Relaxed point defects in Pt3Hf (Pm-3m)

Each is one defect in a periodic cell, named by the atoms that it adds and removes. Nearby atoms may have rearranged, and its site needn't be the most stable one. Unless it was free, the lattice is the bulk crystal's, which may come from another functional.

One Pt vacancy (Hf12Pt35), relaxed in r2SCAN:
47
Lattice="4.0068 8.0135 4.0068 4.0068 4.0068 -8.0135 -8.0135 4.0068 4.0068" pbc="T T T"
Hf 4.009 4.061 -7.956
Pt 2.018 4.018 -6.012
Pt 0.026 6.008 -6.013
Pt 5.995 8.002 -6.009
Hf 4.005 7.96 -4.064
Pt -1.993 6.018 -4.003
Pt 2.018 6.007 -4.021
Hf 0 8.014 -4.007
Pt 6.01 10.017 -4.007
Pt 0 2.002 -1.982
Pt -2.008 4.005 -1.992
Pt 2.003 4.007 -2.003
Pt -4.007 6.031 -2.003
Pt -0.001 5.983 -1.98
Pt 4.006 6.012 -2.025
Pt -2.019 8.026 -2.003
Pt 1.988 8.004 -2.011
Pt -0.026 10.019 -2
Pt 3.997 9.99 -2.02
Pt 2.003 12.02 -2.003
Hf -4.009 8.067 -0.054
Pt -1.976 2.003 0.022
Hf -4.011 4.013 -0.003
Pt -2.003 6.01 0
Pt 2.013 6.002 0.004
Hf 0.004 8.007 0.003
Hf 4.007 8.014 0
Pt -2.03 10.017 -0.022
Pt 2.004 10.013 0
Pt 6.001 10.025 -0.004
Hf 0.004 12.027 0.006
Hf 4.004 12.014 0
Hf 0.002 3.953 0.054
Pt -5.995 4.016 2.011
Pt -1.988 3.994 2.003
Pt -4.006 6.037 1.98
Pt 0 5.989 2.003
Pt -1.999 8.015 1.992
Pt 2 8.014 2.015
Pt 0 10.017 2.003
Pt -2 12.02 1.992
Pt -6.025 6.013 4.021
Pt -2.014 6.003 4.003
Hf -4.004 8.02 4.007
Hf -0.004 8.007 4.001
Pt -2.004 10.021 4.007
Pt -3.997 10.044 6.027
